Relaxed point defects in In7AlAs8 (F-43m)

Each is one defect in a periodic cell, named by the atoms that it adds and removes. Nearby atoms may have rearranged, and its site needn't be the most stable one. Unless it was free, the lattice is the bulk crystal's, which may come from another functional.

In in place of one Al atom (Al7As64In57), relaxed in r2SCAN+rVV10:
128
Lattice="-12.0546 0 12.0546 0 12.0546 12.0546 -12.0546 12.0546 0" pbc="T T T"
In 0 0.001 0
In -6.029 6.03 -0.002
As -1.507 1.509 1.508
As -4.522 4.52 1.502
As -7.536 7.535 1.509
As -10.547 10.548 1.505
As -4.518 1.502 4.517
As -1.502 4.518 4.521
As -10.548 7.533 4.518
As -7.532 10.549 4.522
As -7.467 4.584 4.589
As -4.581 7.47 4.582
As -13.476 10.63 4.585
As -10.617 13.489 4.579
Al -6.029 6.035 6.028
In -9.042 9.042 6.034
In -15.037 9.069 6.013
Al -12.052 12.067 6.032
In -6.028 12.059 6.029
In -9.061 15.046 6.018
In -15.068 15.067 6.034
In -12.052 18.082 6.028
As -7.535 1.503 7.536
As -10.551 4.52 7.531
As -4.589 4.586 7.465
As -13.564 7.536 7.533
As -7.475 7.471 7.475
As -1.505 7.533 7.537
As -16.574 10.544 7.528
As -4.522 10.548 7.533
As -10.616 10.614 7.467
As -13.502 13.498 7.476
As -7.535 13.565 7.537
As -10.543 16.576 7.533
In -9.042 6.03 9.043
In -12.043 9.039 9.038
In -6.033 9.041 9.043
In -9.039 12.042 9.039
In -15.07 12.057 9.039
In -3.014 12.059 9.043
In -18.071 15.066 9.04
In -12.06 15.07 9.04
In -15.066 18.068 9.04
In -15.038 6.019 9.068
In -18.087 9.068 9.065
In -6.015 15.045 9.066
In -9.062 18.09 9.064
As -10.545 1.505 10.544
As -16.574 7.533 10.544
As -4.516 7.533 10.548
As -13.56 10.545 10.546
As -1.505 10.546 10.548
As -10.545 13.561 10.546
As -7.532 16.575 10.545
As -7.53 4.519 10.55
As -13.479 4.582 10.629
As -10.609 7.471 10.609
As -19.523 10.625 10.627
As -7.469 10.612 10.616
As -16.634 13.496 10.609
As -4.577 13.488 10.621
As -13.494 16.637 10.616
As -10.618 19.528 10.62
In -9.038 9.037 12.046
In -15.068 15.067 12.046
Al -12.056 6.04 12.055
In -15.07 9.04 12.061
Al -18.079 12.061 12.055
In -12.055 12.054 12.055
Al -6.034 12.066 12.052
In -21.096 15.067 12.06
In -9.041 15.071 12.062
In -18.079 18.082 12.058
Al -12.053 18.085 12.052
In -15.067 21.097 12.062
As -10.628 4.583 13.477
As -13.502 7.472 13.501
As -16.642 10.613 13.493
As -4.585 10.631 13.475
As -19.531 13.484 13.488
As -7.477 13.498 13.502
As -10.618 16.639 13.494
As -13.485 19.527 13.486
As -7.531 7.534 13.564
As -10.547 10.546 13.559
As -13.563 13.56 13.564
As -16.573 16.575 13.564
In -9.065 6.016 15.038
In -6.012 9.068 15.037
In -18.086 15.04 15.042
In -15.041 18.09 15.042
In -15.068 6.03 15.068
In -18.071 9.042 15.068
In -12.06 9.038 15.069
In -15.067 12.04 15.069
In -21.096 12.059 15.069
In -9.039 12.056 15.071
In -24.096 15.067 15.066
In -12.045 15.068 15.071
In -6.033 15.068 15.068
In -9.041 18.069 15.068
In -12.06 21.097 15.067
In -15.065 24.098 15.065
As -10.543 7.531 16.573
As -7.529 10.541 16.573
As -13.493 10.609 16.641
As -10.608 13.495 16.636
As -16.571 13.56 16.574
As -19.604 16.559 16.553
As -13.564 16.575 16.574
As -16.556 19.608 16.557
In -15.066 9.04 18.074
In -9.067 9.066 18.086
Al -12.057 12.06 18.077
In -6.028 12.051 18.081
In -15.04 15.04 18.09
In -9.041 15.066 18.074
In -18.078 18.083 18.082
In -12.059 18.083 18.081
As -10.629 10.625 19.521
As -13.487 13.483 19.533
As -16.551 16.558 19.607
As -19.605 19.61 19.604
In -12.061 15.068 21.097
In -24.098 21.096 21.095
In -21.095 24.094 21.094
In -15.066 15.068 24.1
In -21.094 21.096 24.1
